Relaxed structures: P4/mmm TiAlN2(001) [rock salt (100)] on R-3c InF3(01-12)

10 cells of TiAlN2(001) on 3 of InF3(01-12), with [100] along [01-1-1]; the film is strained by +4.3% and −1.7% in the plane and −0.7% along its normal. The learned potential PET-MAD placed the film on the substrate, for up to three pairs of terminations. DFT then relaxed up to 6 Å on each side of the interface, with the rest of the substrate held and the rest of the film rigid, and the same atoms of each slab alone.

The strained slab of P4/mmm TiAlN2(001) [rock salt (100)] alone (30 Al, 60 N and 30 Ti atoms), relaxed in r2SCAN+rVV10:
120
Lattice="0 5.7461 0 -15.2481 0 0 0 0 24" pbc="T T F"
N -14.034 2.163 6.793
N -10.983 2.164 6.793
N -7.934 2.163 6.793
N -4.885 2.164 6.793
N -1.834 2.164 6.793
N -14.033 5.037 6.793
N -10.984 5.037 6.793
N -7.934 5.037 6.793
N -4.884 5.037 6.793
N -1.835 5.036 6.793
Al -12.507 0.727 6.905
Al -9.458 0.727 6.905
Al -6.408 0.727 6.905
Al -3.358 0.727 6.905
Al -0.309 0.727 6.905
Al -12.507 3.6 6.905
Al -9.457 3.6 6.905
Al -6.408 3.6 6.905
Al -3.358 3.6 6.905
Al -0.309 3.6 6.905
N -12.508 0.727 8.934
N -9.458 0.727 8.934
N -6.408 0.727 8.934
N -3.359 0.727 8.934
N -0.309 0.727 8.934
Ti -14.032 2.163 8.931
Ti -10.983 2.163 8.931
Ti -7.933 2.163 8.931
Ti -4.883 2.163 8.931
Ti -1.834 2.163 8.931
N -12.508 3.6 8.934
N -9.458 3.6 8.934
N -6.408 3.6 8.934
N -3.359 3.6 8.933
N -0.309 3.6 8.933
Ti -14.032 5.037 8.931
Ti -10.983 5.037 8.931
Ti -7.933 5.037 8.931
Ti -4.883 5.037 8.931
Ti -1.834 5.037 8.931
Al -12.507 0.727 11.009
Al -9.458 0.727 11.009
Al -6.408 0.727 11.009
Al -3.359 0.727 11.009
Al -0.308 0.727 11.009
N -14.032 2.164 11.012
N -10.983 2.163 11.012
N -7.933 2.163 11.012
N -4.883 2.164 11.012
N -1.834 2.163 11.012
Al -12.507 3.6 11.009
Al -9.458 3.6 11.009
Al -6.408 3.6 11.009
Al -3.358 3.6 11.009
Al -0.309 3.6 11.009
N -14.032 5.036 11.012
N -10.983 5.037 11.012
N -7.933 5.037 11.012
N -4.883 5.036 11.012
N -1.834 5.037 11.012
N -12.507 0.727 13.085
N -9.458 0.727 13.085
N -6.408 0.727 13.085
N -3.358 0.727 13.085
N -0.309 0.727 13.085
Ti -14.032 2.163 13.085
Ti -10.982 2.163 13.085
Ti -7.933 2.163 13.085
Ti -4.883 2.163 13.085
Ti -1.834 2.163 13.085
N -12.507 3.6 13.085
N -9.458 3.6 13.085
N -6.408 3.6 13.085
N -3.358 3.6 13.085
N -0.309 3.6 13.085
Ti -14.032 5.036 13.085
Ti -10.982 5.036 13.085
Ti -7.933 5.036 13.085
Ti -4.883 5.036 13.085
Ti -1.834 5.036 13.085
Al -12.505 0.726 15.146
Al -9.456 0.726 15.146
Al -6.406 0.726 15.146
Al -3.356 0.726 15.146
Al -0.307 0.726 15.146
N -14.034 2.163 15.145
N -10.985 2.163 15.145
N -7.935 2.163 15.145
N -4.885 2.163 15.145
N -1.836 2.163 15.145
Al -12.505 3.599 15.146
Al -9.456 3.599 15.146
Al -6.406 3.599 15.146
Al -3.356 3.599 15.146
Al -0.307 3.599 15.146
N -14.034 5.037 15.145
N -10.985 5.037 15.145
N -7.935 5.037 15.145
N -4.885 5.037 15.145
N -1.836 5.037 15.145
Ti -14.037 2.161 17.135
Ti -10.988 2.161 17.135
Ti -7.938 2.161 17.135
Ti -4.888 2.161 17.135
Ti -1.839 2.161 17.135
Ti -14.037 5.034 17.135
Ti -10.988 5.034 17.135
Ti -7.938 5.034 17.135
Ti -4.888 5.034 17.135
Ti -1.839 5.034 17.135
N -12.512 0.726 17.175
N -9.462 0.726 17.175
N -6.412 0.726 17.175
N -3.363 0.726 17.175
N -0.313 0.726 17.175
N -12.512 3.599 17.175
N -9.462 3.599 17.175
N -6.412 3.599 17.175
N -3.363 3.599 17.175
N -0.313 3.599 17.175

The interface (30 Al, 90 F, 30 In, 60 N and 30 Ti atoms), relaxed in r2SCAN+rVV10:
240
Lattice="0 5.7461 0 -15.2481 0 0 0 0 44.8" pbc="T T F"
F -13.598 5.462 6.725
F -8.516 5.462 6.725
F -3.433 5.462 6.725
F -11.699 3.515 7.897
F -6.616 3.515 7.897
F -1.533 3.515 7.897
F -10.982 0.676 7.986
F -5.899 0.676 7.986
F -0.817 0.676 7.986
In -12.705 5.303 8.449
In -7.622 5.303 8.449
In -2.54 5.303 8.449
In -10.197 2.406 8.697
In -5.114 2.406 8.697
In -0.031 2.406 8.697
F -13.542 1.412 9.104
F -8.46 1.412 9.104
F -3.377 1.412 9.104
F -14.325 4.131 9.176
F -9.242 4.131 9.176
F -4.16 4.131 9.176
F -11.999 5.039 10.416
F -6.916 5.039 10.416
F -1.833 5.039 10.416
F -11.055 2.148 10.541
F -5.972 2.148 10.541
F -0.889 2.148 10.541
F -14.376 0.093 11.775
F -9.293 0.093 11.775
F -4.21 0.093 11.775
F -13.595 2.967 11.779
F -8.513 2.967 11.779
F -3.43 2.967 11.779
In -10.165 1.875 12.38
In -5.083 1.875 12.38
In 0 1.875 12.38
In -12.707 4.748 12.38
In -7.624 4.748 12.38
In -2.541 4.748 12.38
F -11.839 0.795 12.98
F -6.756 0.795 12.98
F -1.673 0.795 12.98
F -11.033 3.668 12.98
F -5.951 3.668 12.98
F -0.868 3.668 12.98
F -14.443 1.563 14.272
F -9.36 1.563 14.272
F -4.277 1.563 14.272
F -13.512 4.436 14.272
F -8.43 4.436 14.272
F -3.347 4.436 14.272
F -11.839 2.33 15.565
F -6.756 2.33 15.565
F -1.673 2.33 15.565
F -11.033 5.204 15.565
F -5.951 5.204 15.565
F -0.868 5.204 15.565
In -10.165 1.25 16.165
In -5.083 1.25 16.165
In 0 1.25 16.165
In -12.707 4.123 16.165
In -7.624 4.123 16.165
In -2.541 4.123 16.165
F -13.575 0.17 16.764
F -8.492 0.17 16.764
F -3.409 0.17 16.764
F -14.38 3.043 16.764
F -9.297 3.043 16.764
F -4.215 3.043 16.764
F -10.971 0.938 18.057
F -5.888 0.938 18.057
F -0.805 0.938 18.057
F -11.901 3.811 18.057
F -6.819 3.811 18.057
F -1.736 3.811 18.057
F -13.575 1.705 19.349
F -8.492 1.705 19.349
F -3.409 1.705 19.349
F -14.38 4.579 19.349
F -9.297 4.579 19.349
F -4.215 4.579 19.349
In -15.246 0.632 19.929
In -10.165 0.62 19.917
In -5.09 0.622 19.936
In -2.551 3.5 19.941
In -12.711 3.496 19.957
In -7.63 3.495 19.977
F -11.039 2.401 20.537
F -6.784 5.313 20.507
F -5.981 2.4 20.572
F -0.897 2.386 20.587
F -1.609 5.24 20.623
F -11.808 5.259 20.587
F -14.389 0.089 21.761
F -4.371 0.356 21.831
F -9.365 0.46 21.808
F -13.463 2.855 21.82
F -3.43 3.22 21.779
F -8.285 3.449 21.97
F -11.121 3.757 23.127
F -1.401 1.135 23.329
F -7.081 1.557 23.549
F -5.812 4.485 23.463
In -0.056 5.337 23.538
F -1.594 3.966 23.557
In -9.682 5.231 23.607
In -12.633 2.447 23.697
In -3.028 2.402 23.678
F -11.251 0.861 23.831
In -5.147 0.699 23.878
In -7.576 3.51 24.108
F -13.77 4.143 24.164
F -14.027 1.052 24.38
F -6.145 0.028 25.708
F -3.087 0.042 25.698
F -8.999 2.683 25.655
F -12.074 2.805 25.697
F -6.198 2.93 25.68
F -0.174 2.913 25.733
F -3.037 3.01 25.737
Ti -3.062 0.006 27.542
Ti -0.021 2.88 27.521
Ti -6.106 0.008 27.645
Ti -12.207 2.87 27.624
Ti -9.158 2.856 27.6
Ti -6.11 2.88 27.632
Ti -3.067 2.883 27.634
Ti -0.01 0.007 27.812
N -13.741 1.432 27.787
N -10.681 1.42 27.792
N -7.638 1.427 27.823
N -4.583 1.445 27.799
N -1.533 1.433 27.814
N -13.738 4.317 27.782
N -10.679 4.312 27.77
N -7.647 4.314 27.79
N -4.586 4.318 27.817
N -1.53 4.33 27.825
Ti -12.208 5.745 27.801
Ti -9.155 5.74 27.809
N -6.113 0.001 29.782
N -3.064 0.007 29.788
N 0 0.004 29.793
Al -4.57 1.434 29.757
Al -13.758 1.477 29.773
Al -10.679 1.463 29.777
Al -7.602 1.452 29.775
Al -1.569 1.456 29.766
N -12.207 2.872 29.774
N -9.168 2.87 29.774
N -6.113 2.876 29.777
N -3.063 2.877 29.784
N -0.007 2.876 29.789
Al -13.757 4.272 29.772
Al -10.678 4.274 29.772
Al -7.608 4.291 29.766
Al -4.572 4.322 29.762
Al -1.567 4.3 29.77
N -12.207 5.741 29.783
N -9.168 5.736 29.79
Ti -6.106 0.001 31.845
Ti -3.067 0.003 31.849
Ti -0.011 0.002 31.845
Ti -12.212 2.873 31.844
Ti -9.158 2.873 31.844
Ti -6.11 2.875 31.846
Ti -0.015 2.874 31.85
Ti -12.211 5.744 31.839
Ti -9.161 5.742 31.842
N -13.735 1.438 31.864
N -10.685 1.436 31.863
N -7.635 1.436 31.861
N -4.587 1.438 31.865
N -1.539 1.438 31.864
Ti -3.063 2.875 31.851
N -13.736 4.308 31.865
N -10.686 4.307 31.865
N -7.634 4.309 31.863
N -4.586 4.312 31.866
N -1.539 4.312 31.864
N -12.211 0 33.927
N -9.161 0 33.927
N -6.112 0 33.927
N -3.062 0 33.927
N -0.012 0 33.927
Al -13.736 1.437 33.927
Al -10.686 1.437 33.927
Al -7.636 1.437 33.927
Al -4.587 1.437 33.927
Al -1.537 1.437 33.927
N -12.211 2.873 33.927
N -9.161 2.873 33.927
N -6.112 2.873 33.927
N -3.062 2.873 33.927
N -0.012 2.873 33.927
Al -13.736 4.31 33.927
Al -10.686 4.31 33.927
Al -7.636 4.31 33.927
Al -4.587 4.31 33.927
Al -1.537 4.31 33.927
Ti -12.211 0.001 35.992
Ti -9.162 0.001 35.992
Ti -6.112 0.001 35.992
Ti -3.062 0.001 35.992
Ti -0.013 0.001 35.992
N -13.737 1.437 35.983
N -10.687 1.437 35.983
N -7.637 1.437 35.983
N -4.588 1.437 35.983
N -1.538 1.437 35.983
Ti -12.211 2.874 35.992
Ti -9.162 2.874 35.992
Ti -6.112 2.874 35.992
Ti -3.062 2.874 35.992
Ti -0.013 2.874 35.992
N -13.737 4.31 35.983
N -10.687 4.31 35.983
N -7.637 4.31 35.983
N -4.588 4.31 35.983
N -1.538 4.31 35.983
Al -13.734 1.438 38.039
Al -10.684 1.438 38.039
Al -7.635 1.438 38.039
Al -4.585 1.438 38.039
Al -1.536 1.438 38.039
Al -13.734 4.311 38.039
Al -10.684 4.311 38.039
Al -7.635 4.311 38.039
Al -4.585 4.311 38.039
Al -1.536 4.311 38.039
N -12.216 0.001 38.126
N -9.167 0.001 38.126
N -6.117 0.001 38.126
N -3.067 0.001 38.126
N -0.018 0.001 38.126
N -12.216 2.874 38.126
N -9.167 2.874 38.126
N -6.117 2.874 38.126
N -3.067 2.874 38.126
N -0.018 2.874 38.126

The strained slab of P4/mmm TiAlN2(001) [rock salt (100)] alone (30 Al, 60 N and 30 Ti atoms), relaxed in r2SCAN+rVV10:
120
Lattice="0 5.7461 0 -15.2481 0 0 0 0 24" pbc="T T F"
N -13.741 1.418 6.787
N -10.691 1.418 6.787
N -7.641 1.418 6.787
N -4.592 1.418 6.787
N -1.542 1.418 6.787
Ti -12.216 2.854 6.822
Ti -9.166 2.855 6.822
Ti -6.117 2.854 6.822
Ti -3.067 2.855 6.822
Ti -0.018 2.855 6.822
N -13.741 4.291 6.787
N -10.691 4.291 6.787
N -7.641 4.291 6.787
N -4.592 4.291 6.787
N -1.542 4.291 6.787
Ti -12.216 5.728 6.822
Ti -9.166 5.728 6.822
Ti -6.117 5.728 6.822
Ti -3.067 5.728 6.822
Ti -0.017 5.728 6.822
Al -13.741 1.418 8.843
Al -10.691 1.418 8.843
Al -7.641 1.418 8.843
Al -4.592 1.418 8.843
Al -1.542 1.418 8.843
N -12.216 2.855 8.83
N -9.166 2.854 8.83
N -6.117 2.855 8.83
N -3.067 2.854 8.83
N -0.017 2.855 8.83
Al -13.741 4.291 8.843
Al -10.691 4.291 8.843
Al -7.641 4.291 8.843
Al -4.592 4.291 8.843
Al -1.542 4.291 8.843
N -12.216 5.728 8.83
N -9.166 5.728 8.83
N -6.117 5.728 8.83
N -3.067 5.728 8.83
N -0.017 5.728 8.83
N -13.741 1.418 10.902
N -10.691 1.418 10.902
N -7.641 1.418 10.902
N -4.592 1.418 10.902
N -1.542 1.418 10.902
Ti -12.216 2.854 10.911
Ti -9.166 2.854 10.911
Ti -6.117 2.854 10.911
Ti -3.067 2.854 10.911
Ti -0.017 2.854 10.911
N -13.741 4.291 10.902
N -10.691 4.291 10.902
N -7.641 4.291 10.902
N -4.592 4.291 10.902
N -1.542 4.291 10.902
Ti -12.216 5.728 10.911
Ti -9.166 5.728 10.911
Ti -6.117 5.728 10.911
Ti -3.067 5.728 10.911
Ti -0.017 5.728 10.911
Al -13.741 1.418 12.978
Al -10.691 1.418 12.978
Al -7.641 1.418 12.978
Al -4.592 1.418 12.978
Al -1.542 1.418 12.978
N -12.216 2.854 12.978
N -9.166 2.854 12.978
N -6.117 2.854 12.978
N -3.067 2.854 12.978
N -0.017 2.854 12.978
Al -13.741 4.291 12.978
Al -10.691 4.291 12.978
Al -7.641 4.291 12.978
Al -4.592 4.291 12.978
Al -1.542 4.291 12.978
N -12.216 5.728 12.978
N -9.166 5.728 12.978
N -6.117 5.728 12.978
N -3.067 5.728 12.978
N -0.017 5.728 12.978
N -13.742 1.418 15.034
N -10.692 1.418 15.034
N -7.642 1.418 15.034
N -4.593 1.418 15.034
N -1.543 1.418 15.034
Ti -12.216 2.855 15.044
Ti -9.167 2.855 15.044
Ti -6.117 2.855 15.044
Ti -3.067 2.855 15.044
Ti -0.018 2.855 15.044
N -13.742 4.291 15.034
N -10.692 4.291 15.034
N -7.642 4.291 15.034
N -4.593 4.291 15.034
N -1.543 4.291 15.034
Ti -12.216 5.728 15.044
Ti -9.167 5.728 15.044
Ti -6.117 5.728 15.044
Ti -3.067 5.728 15.044
Ti -0.018 5.728 15.044
Al -13.739 1.419 17.09
Al -10.689 1.419 17.09
Al -7.64 1.419 17.09
Al -4.59 1.419 17.09
Al -1.54 1.419 17.09
Al -13.739 4.292 17.09
Al -10.689 4.292 17.09
Al -7.64 4.292 17.09
Al -4.59 4.292 17.09
Al -1.54 4.292 17.09
N -12.221 2.855 17.177
N -9.172 2.855 17.177
N -6.122 2.855 17.177
N -3.072 2.855 17.177
N -0.023 2.855 17.177
N -12.221 5.728 17.177
N -9.172 5.728 17.177
N -6.122 5.728 17.177
N -3.072 5.728 17.177
N -0.023 5.728 17.177
